Relaxed structures: amorphous SiO2/HfO2 with an oxide layer of 50% Sc and 50% Ti

Each slab has the added oxide between SiO2 below and HfO2 above. Learned potentials melted, quenched and relaxed it. DFT then relaxed only its middle, for up to 12 steps.

A slab (Hf24O110Sc4Si24Ti4), relaxed in r2SCAN:
166
Lattice="10.5 0 0 0 10.5 0 0 0 29" pbc="T T F"
O 4.651 5.591 5.322
O 7.371 4.934 5.35
O 6.246 7.569 5.537
O 1.428 1.684 5.597
O 9.384 2.866 5.592
O 2.756 3.813 5.558
Si 6.162 5.963 5.839
O 9.777 0.232 5.862
O 4.251 1.66 6.024
Si 3.29 5.213 6.141
Si 10.389 1.69 6.166
Si 2.782 2.344 6.246
O 6.855 2.518 6.202
Si 8.045 3.649 6.178
O 2.093 6.323 6.153
O 6.211 10.37 6.163
O 8.3 8.687 6.31
O 0.492 8.458 6.5
Si 6.706 8.83 6.483
Si 5.757 1.38 6.637
Si 9.676 9.382 6.745
Si 1.117 7.121 7.192
O 6.214 5.723 7.445
O 8.59 4.231 7.618
O 3.717 4.89 7.671
O 10.267 6.33 7.677
O 10.495 1.789 7.797
O 2.528 2.356 7.865
O 6.161 8.542 7.98
O 5.701 1.542 8.25
O 9.468 9.701 8.316
Si 9.78 4.975 8.444
O 0.676 4.146 8.482
Si 5.046 5.304 8.476
O 2.06 7.514 8.463
Si 1.121 2.605 8.639
Si 5.226 8.259 9.247
O 3.854 9.148 9.245
O 5.681 4.037 9.284
O 4.818 6.661 9.363
Si 5.673 2.422 9.584
Si 2.384 8.55 9.647
O 1.174 9.627 9.827
Si 10.021 9.712 9.813
O 9.379 5.37 9.994
O 1.316 2.22 10.185
O 6.9 1.776 10.392
O 9.325 0.502 10.459
O 4.378 2.232 10.531
O 9.454 8.437 10.616
O 6.072 8.628 10.571
O 9.07 3.025 10.674
Si 8.362 1.644 11.037
O 2.653 7.688 11.008
O 3.646 4.715 11.218
Si 9.478 4.436 11.355
Si 1.196 2.645 11.763
Si 4.046 3.212 11.785
O 0.529 4.154 11.836
Ti 3.461 6.352 11.91
Si 6.191 8.065 12.075
O 5.318 6.674 12.22
Si 9.252 8.176 12.197
O 2.679 2.674 12.441
O 7.714 7.633 12.414
O 10.361 7.035 12.54
O 8.11 1.434 12.624
O 0.361 1.562 12.578
O 8.557 4.755 12.653
O 5.352 3.312 12.756
O 5.575 9.143 13.107
O 9.504 9.462 13.095
O 2.315 6.228 13.305
Sc 6.464 5.079 13.452
Si 0.817 6.621 13.765
Sc 6.569 1.848 13.906
Hf 9.733 0.739 13.96
O 7.247 3.528 14.637
O 0.024 5.579 14.711
O 5.151 5.757 14.704
O 5.129 0.782 14.841
Ti 8.909 4.389 14.824
Ti 4.905 9.58 14.762
O 0.902 7.83 14.888
O 7.859 0.555 15.008
O 9.811 2.713 14.96
O 7.737 5.985 14.996
O 3.145 9.196 15.046
O 0.718 10.485 15.167
Si 1.605 9.188 15.524
O 6.12 8.678 15.956
Hf 6.114 6.505 16.15
O 9.25 8.96 16.45
O 1.892 3.871 16.475
Sc 10.201 6.749 16.509
O 9.373 4.625 16.71
Hf 7.614 10.021 16.661
Sc 0.05 2.849 16.833
O 1.423 8.88 17.125
O 8.985 1.129 17.331
O 4.301 6.292 17.355
O 6.63 5.203 17.587
O 1.138 1.22 17.662
Ti 2.603 4.791 17.729
O 1.365 6.28 17.711
O 8.625 6.808 17.772
O 5.445 0.496 17.906
Hf 10.398 10.041 17.874
O 4.418 3.856 18.643
Hf 8.466 4.806 18.662
O 8.383 9.79 18.728
O 9.684 3.129 18.831
O 1.819 3.786 19.043
Hf 5.188 5.733 19.017
O 6.308 8.135 18.957
O 7.096 3.038 19.121
Hf 5.267 2.142 19.206
Hf 8.492 1.517 19.307
Hf 1.839 7.521 19.285
O 0.015 8.511 19.299
O 3.301 8.827 19.298
Hf 5.107 9.592 19.345
Hf 1.62 1.938 19.431
Hf 8.503 7.778 19.468
O 3.454 1.087 19.808
O 9.812 5.962 19.837
O 3.241 6.067 19.844
O 10.38 0.756 19.868
O 7.062 5.889 19.933
O 6.61 0.639 20.006
O 1.543 2.042 21.518
O 5.038 2.04 21.512
O 8.547 2.043 21.51
O 1.544 7.29 21.515
O 5.041 7.291 21.515
O 8.545 7.294 21.512
O 1.542 4.769 21.708
O 5.039 4.77 21.704
O 8.541 4.772 21.705
O 1.544 10.017 21.706
O 5.04 10.019 21.71
O 8.544 10.023 21.706
Hf 3.291 0.638 22.004
Hf 6.792 0.637 21.997
Hf 10.295 0.639 21.999
Hf 3.29 5.889 22
Hf 6.79 5.889 21.998
Hf 10.291 5.888 21.998
Hf 1.541 3.304 23.1
Hf 5.04 3.303 23.093
Hf 8.541 3.302 23.093
Hf 1.542 8.553 23.098
Hf 5.041 8.552 23.099
Hf 8.543 8.555 23.095
O 3.293 2.015 23.472
O 6.792 2.013 23.463
O 10.292 2.014 23.47
O 3.291 4.456 23.526
O 6.788 4.453 23.519
O 10.289 4.455 23.523
O 3.291 7.264 23.47
O 6.793 7.264 23.466
O 10.292 7.265 23.466
O 3.29 9.705 23.53
O 6.792 9.705 23.523
O 10.292 9.707 23.524

A slab (Hf24O110Sc4Si24Ti4), relaxed in r2SCAN:
166
Lattice="10.5 0 0 0 10.5 0 0 0 29" pbc="T T F"
O 0.847 8.879 5.207
O 0.932 1.259 5.423
O 0.265 6.257 5.534
O 2.784 7.264 5.549
Si 1.23 7.497 5.977
O 1.045 3.868 6.128
Si 0.783 10.255 6.058
O 8.918 4.305 6.196
O 5.348 8.243 6.159
O 4.71 5.647 6.287
Si 10.377 4.962 6.441
Si 4.135 7.156 6.406
Si 1.398 2.364 6.551
O 9.794 10.191 6.654
O 8.168 1.87 6.777
O 4.761 0.127 6.943
O 2.973 2.084 6.853
O 6.418 3.913 6.974
O 2.071 10.156 7.076
Si 7.937 3.423 7.151
Si 5.804 9.42 7.227
O 7.31 9.97 7.159
Si 8.584 0.428 7.401
Si 3.33 0.616 7.483
Si 5.347 4.935 7.603
O 1.03 7.616 7.606
O 0.608 2.029 7.933
O 10.328 5.417 8.003
O 3.703 7.353 7.965
O 4.253 4.157 8.512
O 5.888 6.121 8.625
O 8.192 3.64 8.724
O 5.713 8.797 8.731
Si 0.256 6.779 8.771
O 9.165 0.664 8.923
Si 4.938 7.411 9.021
O 3.46 0.611 9.09
Si 10.464 1.53 9.332
O 1.583 6.394 9.623
O 9.775 7.477 9.83
O 2.462 2.729 10.004
O 1.008 0.6 10.124
Si 3.704 3.757 10.074
Si 8.755 3.714 10.208
Si 2.538 1.115 10.324
O 10.077 2.794 10.271
O 9.027 5.236 10.636
O 4.701 7.419 10.591
O 3.117 5 10.994
O 4.714 2.998 11.107
Si 2.013 6.159 11.121
Si 9.584 6.6 11.216
O 7.655 3.208 11.252
O 3.065 0.634 11.743
O 0.554 6.215 11.937
O 2.646 7.391 12.015
Si 4.29 7.663 12.111
O 8.764 7.479 12.24
O 6.02 1.076 12.396
Si 5.048 2.402 12.606
O 8.253 10.055 12.653
O 4.523 9.085 12.795
Si 7.608 3.449 12.854
O 4.933 6.516 13.045
O 6.04 3.541 13.247
Si 7.333 0.718 13.287
O 8.528 4.666 13.329
Si 8.559 8.623 13.394
O 8.203 2.079 13.532
Ti 3.401 10.42 13.485
O 3.958 1.978 13.756
Sc 1.222 7.429 13.835
O 1.903 9.482 13.868
O 7.216 8.256 14.19
O 9.959 8.699 14.235
O 2.712 5.862 14.259
Si 4.276 6.211 14.502
O 10.491 6.102 14.722
O 6.878 0.332 14.799
O 0.191 3.521 15.011
Ti 9.4 4.744 14.953
O 4.303 10.308 15.191
O 5.089 5.067 15.3
O 4.333 7.587 15.396
Hf 5.908 9.002 15.499
O 1.863 0.831 15.758
Sc 1.734 4.926 15.812
O 1.611 7.815 15.818
Hf 0.696 9.72 15.75
O 9.719 0.536 15.945
Sc 3.726 1.736 16.015
O 7.818 4.539 16.002
O 2.451 3.229 16.418
Sc 0.535 2.21 16.494
Ti 6.378 5.371 16.545
O 6.827 7.119 16.458
Hf 7.796 1.045 16.571
O 5.926 2.019 16.883
O 7.324 9.554 16.887
O 0.317 5.111 17.179
Hf 2.998 7.909 17.192
O 9.049 2.498 17.316
O 3.304 5.869 17.287
O 9.992 8.751 17.506
O 4.815 8.866 17.636
Hf 8.195 7.914 17.739
O 1.893 9.552 17.793
O 3.722 1.685 18.192
O 8.592 5.937 18.267
O 5.828 5.336 18.41
O 7.538 0.891 18.643
O 0.773 2.036 18.601
Hf 5.729 1.936 18.864
O 1.866 7.169 18.922
Hf 0.321 5.603 18.989
Hf 9.176 2.037 19.224
Hf 3.765 5.523 19.157
Hf 0.578 8.979 19.186
O 7.063 8.061 19.329
Ti 5.455 8.884 19.327
Hf 2.477 2.482 19.432
O 7.239 3.256 19.447
O 2.011 4.42 19.367
Hf 7.489 5.15 19.624
O 5.123 0.181 19.839
O 10.055 0.168 19.842
O 4.457 3.617 19.811
O 4.519 7.328 19.843
O 9.982 7.353 19.848
O 9.698 4.011 19.859
O 3.247 2.036 21.462
O 8.494 2.034 21.458
O 3.242 5.528 21.464
O 8.491 5.528 21.466
O 3.245 9.027 21.465
O 8.494 9.025 21.464
O 0.52 2.03 21.659
O 5.771 2.029 21.654
O 0.517 5.529 21.667
O 5.768 5.528 21.661
O 0.519 9.027 21.662
O 5.769 9.028 21.659
Hf 4.657 0.279 21.948
Hf 9.908 0.279 21.945
Hf 4.654 3.778 21.947
Hf 4.654 7.276 21.948
Hf 9.904 3.779 21.951
Hf 9.905 7.278 21.954
Hf 1.992 2.03 23.046
Hf 7.242 2.03 23.043
Hf 7.239 5.527 23.049
Hf 1.99 9.027 23.049
Hf 7.24 9.027 23.047
Hf 1.991 5.527 23.051
O 3.285 0.281 23.418
O 8.533 0.281 23.413
O 3.283 3.778 23.42
O 8.533 3.777 23.423
O 3.282 7.278 23.419
O 8.532 7.278 23.424
O 0.845 0.28 23.472
O 6.094 0.281 23.472
O 0.842 3.777 23.478
O 6.092 3.777 23.472
O 0.842 7.281 23.482
O 6.091 7.279 23.475
